Relaxed surfaces of La9Bi9Co2 (I4/mmm)

Miller indices refer to the conventional cell with roughly a = 14.2 Å, c = 6.6 Å. A slab's termination, or an adsorbate's site, needn't be the most stable one. Unless it was free, the lattice is the bulk crystal's, which may come from another functional.

A (110) slab (18 Bi, 4 Co and 18 La atoms, net moment 0.1 μB), relaxed in r2SCAN with the first 14 atoms held:
40
Lattice="6.6701 0 0 3.335 10.0716 0 0 0 32.5184" pbc="T T F"
Bi 0 0 14.627
La 3.335 0 14.627
Bi 3.335 3.364 14.627
La 6.67 3.375 14.627
La 3.335 6.697 14.627
Bi 6.67 6.707 14.627
La 3.335 3.265 17.892
La 6.67 6.807 17.892
La 0 0 18.002
Bi 3.335 0 17.991
Bi 6.67 3.426 18.053
Bi 3.335 6.645 18.053
Co 1.668 5.036 19.663
Co 5.003 5.036 19.663
Bi 0 0 7.843
La 6.67 3.26 7.884
La 3.335 6.811 7.884
Bi 3.335 3.431 7.954
Bi 6.67 6.641 7.954
La 3.335 0 8.126
Co 1.668 5.036 9.548
Co 5.003 5.036 9.548
Bi 6.67 3.415 11.18
Bi 3.335 6.656 11.18
La 0 0 11.265
Bi 3.335 0 11.294
La 3.335 3.288 11.363
La 6.67 6.783 11.363
Bi 0 0 21.304
La 3.335 0 21.304
Bi 3.335 3.421 21.259
Bi 6.67 6.651 21.259
La 6.67 3.273 21.462
La 3.335 6.799 21.462
La 0 0 24.552
La 3.335 3.373 24.574
La 6.67 6.699 24.574
Bi 3.335 0 24.653
Bi 6.67 3.362 24.828
Bi 3.335 6.71 24.828
